Relaxed surfaces of CoAlB2O6 (R32)

Miller indices refer to the conventional cell with roughly a = 4.5 Å, c = 27.4 Å. A slab's termination, or an adsorbate's site, needn't be the most stable one. Unless it was free, the lattice is the bulk crystal's, which may come from another functional.

A (01-18) slab (8 Al, 16 B, 8 Co and 48 O atoms), relaxed in r2SCAN:
80
Lattice="4.4594 0 0 0 13.7661 0 0 0 23.2903" pbc="T T F"
O 0.731 0.819 7.046
O 3.732 4.253 7.038
O 0.798 7.675 7.028
O 3.662 11.128 7.024
O 1.37 3.313 7.684
B 4.429 3.348 7.747
B 0.074 6.781 7.712
O 3.134 6.782 7.688
O 1.331 10.211 7.68
B 4.387 10.226 7.69
O 3.088 13.618 7.688
B 0.029 13.668 7.736
Co 2.187 1.583 7.872
Co 2.289 5.031 7.868
Al 2.14 8.455 7.93
Al 2.299 11.88 7.923
O 3.733 9.293 8.541
O 0.714 12.738 8.546
O 3.77 2.445 8.586
O 0.696 5.885 8.6
O 1.544 1.312 9.578
O 2.923 4.768 9.586
O 2.918 11.654 9.64
O 1.523 8.224 9.651
O 3.616 0.422 10.331
Co 4.457 2.151 10.323
B 2.222 3.838 10.332
O 0.851 3.872 10.322
Al 0.017 5.614 10.33
Al 4.43 9.04 10.348
B 2.248 0.418 10.36
B 2.221 7.313 10.416
O 3.593 7.32 10.366
O 0.859 10.741 10.371
B 2.231 10.765 10.433
Co 0.023 12.475 10.358
O 2.902 2.964 11.137
O 1.54 6.413 11.189
O 2.928 9.856 11.179
O 1.559 13.305 11.152
O 0.698 1.87 12.111
O 3.769 5.314 12.102
O 3.789 12.187 12.138
O 0.672 8.763 12.154
B 0.002 0.961 12.857
O 3.088 0.985 12.919
Al 2.2 2.686 12.942
O 1.364 4.407 12.924
B 4.451 4.413 12.874
B 0.018 11.309 12.931
Co 2.253 13.017 12.932
Al 2.247 6.112 12.96
O 3.081 7.854 12.968
B 4.451 7.889 12.959
Co 2.227 9.575 12.967
O 1.386 11.305 12.959
O 3.753 3.503 13.64
O 0.688 0.073 13.651
O 0.693 6.959 13.704
O 3.773 10.414 13.712
O 1.503 2.433 14.749
O 2.926 5.842 14.69
O 1.54 9.282 14.704
O 2.944 12.755 14.744
Al 4.37 3.271 15.36
Co 0.059 6.696 15.423
Co 4.416 10.143 15.418
Al 0.069 13.613 15.367
B 2.199 8.378 15.543
B 2.158 1.5 15.601
O 3.56 1.515 15.61
O 0.904 4.945 15.603
B 2.304 4.946 15.578
O 3.6 8.413 15.606
B 2.259 11.824 15.554
O 0.858 11.875 15.603
O 2.961 10.908 16.244
O 1.432 0.598 16.267
O 3.027 4.052 16.263
O 1.503 7.473 16.252

A (1 0 -1 16) slab (14 Al, 28 B, 14 Co and 84 O atoms), relaxed in r2SCAN:
140
Lattice="4.4594 0 0 0 22.532 0 0 0 24.3941" pbc="T T F"
O 4.114 1.363 6.931
O 0.363 6.929 6.946
O 4.004 12.671 6.987
O 0.428 18.359 6.975
B 0.192 2.557 7.353
B 4.308 8.124 7.398
B 4.339 19.54 7.421
B 0.08 13.846 7.472
O 1.423 13.94 7.547
O 2.998 19.594 7.541
O 1.5 2.671 7.562
O 2.995 8.281 7.567
O 3.856 3.749 7.711
Co 4.416 11.052 7.674
Co 0.011 16.745 7.678
O 0.65 20.714 7.735
Al 0.067 5.441 7.792
O 0.656 9.258 7.814
O 3.756 14.974 7.845
Al 4.43 22.409 7.782
O 1.659 5.115 8.54
O 2.809 10.784 8.467
O 1.61 16.419 8.459
O 2.842 22.05 8.509
Al 2.313 3.363 8.964
Al 2.163 8.966 8.966
B 2.2 11.909 8.988
Co 2.227 14.677 9.011
B 2.22 17.531 9.015
Co 2.197 20.32 9.01
B 2.239 0.61 9.101
B 2.254 6.224 9.101
O 0.829 11.833 9.102
O 3.59 17.473 9.105
O 0.879 0.549 9.183
O 3.618 6.169 9.192
O 2.968 1.676 9.534
O 2.908 12.942 9.523
O 1.518 18.588 9.499
O 1.518 7.267 9.575
O 0.664 14.305 10.131
O 3.76 19.954 10.1
O 0.718 3.029 10.155
O 3.753 8.652 10.159
O 3.099 4.079 10.61
O 1.363 9.74 10.598
B 4.444 9.74 10.614
Al 4.429 12.587 10.647
B 4.449 15.403 10.612
Co 4.456 18.218 10.616
B 4.442 21.021 10.644
Co 0.01 1.313 10.673
B 0.014 4.085 10.669
Al 4.459 6.957 10.683
O 3.086 15.404 10.657
O 1.348 21.009 10.654
O 0.682 5.203 11.124
O 3.754 10.845 11.084
O 0.709 16.488 11.083
O 3.745 22.118 11.098
O 1.547 0.94 11.721
O 1.516 12.2 11.71
O 2.908 17.84 11.69
O 2.926 6.563 11.756
B 2.231 18.946 12.14
B 2.232 2.025 12.197
O 3.603 2.025 12.197
Co 2.22 4.829 12.198
O 0.854 7.648 12.221
Al 2.227 10.468 12.18
B 2.2 13.291 12.197
O 3.578 13.291 12.197
Al 2.227 16.113 12.214
O 0.854 18.933 12.173
Co 2.22 21.753 12.196
B 2.231 7.636 12.254
O 2.926 20.018 12.638
O 1.547 3.109 12.673
O 2.908 8.741 12.704
O 1.516 14.381 12.684
O 3.745 4.464 13.296
O 0.709 10.093 13.311
O 3.754 15.736 13.31
O 0.682 21.378 13.27
Co 0.01 2.736 13.721
O 1.348 5.573 13.741
B 4.442 5.56 13.75
O 3.086 11.178 13.737
Al 4.429 13.995 13.747
Al 4.459 19.624 13.711
B 0.014 22.496 13.726
Co 4.456 8.364 13.778
B 4.449 11.178 13.782
O 1.363 16.842 13.796
B 4.444 16.841 13.78
O 3.099 22.502 13.784
O 0.718 1.021 14.24
O 3.753 17.93 14.235
O 3.76 6.627 14.294
O 0.664 12.276 14.263
O 1.518 19.314 14.819
O 2.968 2.373 14.86
O 1.518 7.993 14.895
O 2.908 13.639 14.871
O 0.879 3.5 15.211
O 3.618 20.413 15.202
B 2.239 3.439 15.293
O 3.59 9.108 15.29
O 0.829 14.748 15.292
B 2.254 20.357 15.293
Al 2.313 0.686 15.43
Co 2.197 6.261 15.384
B 2.22 9.051 15.379
Co 2.227 11.905 15.383
B 2.2 14.673 15.406
Al 2.163 17.616 15.428
O 2.842 4.532 15.886
O 1.61 10.163 15.935
O 2.809 15.797 15.927
O 1.659 21.467 15.854
O 3.756 11.607 16.55
Al 4.43 4.173 16.612
O 0.656 17.323 16.58
Al 0.067 21.141 16.602
O 3.856 0.3 16.683
O 0.65 5.867 16.659
Co 0.011 9.837 16.716
Co 4.416 15.53 16.72
O 1.5 1.378 16.832
O 1.423 12.641 16.847
O 2.995 18.3 16.828
O 2.998 6.988 16.853
B 0.08 12.735 16.922
B 0.192 1.492 17.041
B 4.339 7.042 16.973
B 4.308 18.457 16.996
O 0.428 8.223 17.419
O 4.004 13.91 17.407
O 0.363 19.652 17.448
O 4.114 2.686 17.463

A (0 1 -1 11) slab (10 Al, 20 B, 10 Co and 60 O atoms), relaxed in r2SCAN with the first 39 atoms held:
100
Lattice="4.4594 0 0 2.2297 16.8513 0 0 0 25.2565" pbc="T T F"
O 2.909 15.395 10.675
B 2.23 10.985 10.795
O 3.606 10.985 10.795
O 2.909 6.576 10.915
Al 4.459 12.685 11.055
O 3.773 1.937 11.197
B 2.23 14.407 11.349
O 5.314 14.381 11.329
O 1.541 9.984 11.441
Co 4.459 16.092 11.587
O 5.156 5.332 11.718
O 1.374 0.937 11.842
B 4.459 0.937 11.842
O 2.926 13.393 11.966
Co 2.23 2.633 12.097
O 3.771 8.742 12.242
B 4.459 4.319 12.335
O 3.084 4.344 12.355
O 6.002 16.789 12.487
Al 2.23 6.04 12.629
O 5.138 12.15 12.768
O 1.377 7.74 12.889
B 4.459 7.74 12.889
O 0.679 3.331 13.009
Al 2.23 9.44 13.149
O 3.773 15.543 13.291
O 3.084 11.136 13.422
B 4.459 11.161 13.442
O 3.771 6.738 13.535
Co 2.23 12.847 13.681
O 2.926 2.087 13.811
B 4.459 14.543 13.935
O 5.833 14.543 13.935
O 5.156 10.148 14.06
Co 2.23 16.239 14.19
O 1.541 5.497 14.336
O 0.855 1.099 14.449
B 2.23 1.074 14.428
O 3.773 13.543 14.58
O 3.656 8.564 7.024
O 1.333 7.69 7.498
O 5.278 11.876 7.538
B 4.404 7.626 7.584
Co 2.18 6.1 7.726
Co 2.259 9.256 8.012
O 3.656 15.278 8.033
B 4.534 10.927 8.116
O 3.139 10.957 8.089
O 3.91 6.439 8.184
O 2.963 1.826 8.593
Al 2.148 12.546 8.555
B 4.384 14.297 8.578
O 5.789 14.289 8.556
O 5.131 9.898 8.863
Al 2.291 15.885 9.046
O 0.86 0.776 9.076
B 2.263 0.811 9.145
O 1.502 5.101 9.083
O 3.745 13.249 9.283
Co 4.426 2.419 9.542
O 3.602 4.153 9.636
O 2.937 8.578 9.632
B 2.236 4.116 9.732
O 5.169 16.631 9.804
Co 4.474 5.869 10.002
O 5.319 7.584 10.217
O 5.998 12.015 10.201
B 2.23 7.569 10.261
O 1.54 3.157 10.397
Al 4.469 9.307 10.555
Al 4.449 2.811 14.768
O 2.904 8.972 14.837
O 2.903 0.049 15.038
B 2.224 4.513 14.994
O 3.591 4.467 15.013
Al 4.431 6.233 15.425
O 5.991 12.295 15.355
O 1.544 3.463 15.608
B 2.257 7.955 15.567
O 5.322 7.966 15.591
Co 4.489 9.647 15.7
O 2.94 15.676 15.928
O 2.937 6.966 16.101
B 2.179 11.281 16.068
O 3.576 11.305 16.14
Co 4.41 13.011 16.217
O 3.794 2.118 16.406
O 1.467 10.301 16.646
B 2.26 14.641 16.601
O 5.319 14.673 16.655
Al 4.543 16.398 16.706
O 4.891 5.583 17.038
B 4.427 1.105 17.146
O 1.37 1.13 17.205
Al 2.241 2.835 17.214
O 2.965 13.643 17.159
O 3.693 0.137 17.699
B 4.57 4.528 17.773
O 3.347 3.956 18.071
O 1.046 3.658 18.283

A (1 0 -1 10) slab (10 Al, 20 B, 10 Co and 60 O atoms), relaxed in r2SCAN:
100
Lattice="4.4594 0 0 0 15.785 0 0 0 26.5582" pbc="T T F"
O 4.185 3.343 6.474
B 3.576 4.419 7.01
O 4.18 5.615 7.216
O 1.933 1.376 7.391
O 2.265 4.151 7.596
Co 0.853 2.783 7.755
O 3.963 8.554 7.958
Al 4.132 6.906 8.361
B 2.647 1.67 8.467
B 0.13 9.547 8.646
O 3.978 1.654 8.672
O 1.442 9.539 8.869
O 0.477 13.803 9.127
O 2.735 6.173 9.238
O 3.827 10.609 9.277
O 1.757 2.485 9.372
Co 2.269 4.323 9.423
Al 0.114 12.205 9.679
B 4.413 14.88 9.798
O 0.726 7.064 9.918
B 2.095 7.141 9.962
O 3.1 14.965 10.012
O 3.949 3.852 10.168
O 0.789 0.105 10.427
Co 0.152 1.888 10.423
Al 2.293 9.903 10.372
O 1.686 11.697 10.359
O 2.859 8.096 10.585
B 0.063 4.768 11.032
O 1.436 4.728 11.096
B 2.311 12.664 11.116
O 3.674 12.59 11.196
O 3.015 1.414 11.379
O 0.696 9.294 11.47
Al 2.297 15.386 11.535
Co 4.414 7.509 11.61
O 3.786 5.705 11.711
O 1.593 13.595 11.792
O 0.962 2.339 12.108
B 2.336 2.38 12.075
O 3.109 10.243 12.139
B 0.024 10.237 12.194
O 1.526 6.927 12.573
O 3.847 14.795 12.635
Co 2.262 5.136 12.733
O 3.02 3.36 12.755
Al 0.083 13.06 12.806
O 0.719 11.23 12.867
B 0.084 0 13.279
O 1.465 0 13.279
B 2.199 7.892 13.279
O 3.575 7.892 13.279
O 0.719 4.555 13.691
Al 0.083 2.725 13.753
Co 2.262 10.649 13.825
O 3.02 12.425 13.803
O 3.847 0.99 13.923
O 1.526 8.858 13.985
B 0.024 5.548 14.364
O 3.109 5.542 14.419
O 0.962 13.446 14.45
B 2.336 13.405 14.483
O 1.593 2.19 14.767
O 3.786 10.08 14.847
Co 4.414 8.276 14.948
Al 2.297 0.399 15.023
O 0.696 6.491 15.088
O 3.015 14.371 15.179
B 2.311 3.121 15.442
O 3.674 3.195 15.362
B 0.063 11.017 15.526
O 1.436 11.057 15.462
O 2.859 7.689 15.973
Co 0.152 13.897 16.136
O 0.789 15.68 16.131
O 1.686 4.088 16.2
Al 2.293 5.882 16.186
O 3.949 11.933 16.39
O 3.1 0.82 16.546
B 2.095 8.644 16.597
O 0.726 8.721 16.64
B 4.413 0.905 16.761
Al 0.114 3.58 16.879
Co 2.269 11.462 17.135
O 1.757 13.3 17.186
O 3.827 5.176 17.281
O 2.735 9.612 17.32
O 0.477 1.982 17.431
O 1.442 6.246 17.689
B 0.13 6.238 17.912
O 3.978 14.131 17.886
B 2.647 14.115 18.092
Al 4.132 8.879 18.197
O 3.963 7.231 18.6
Co 0.853 13.002 18.803
O 2.265 11.634 18.963
O 1.933 14.409 19.167
O 4.18 10.17 19.342
B 3.576 11.366 19.549
O 4.185 12.442 20.084
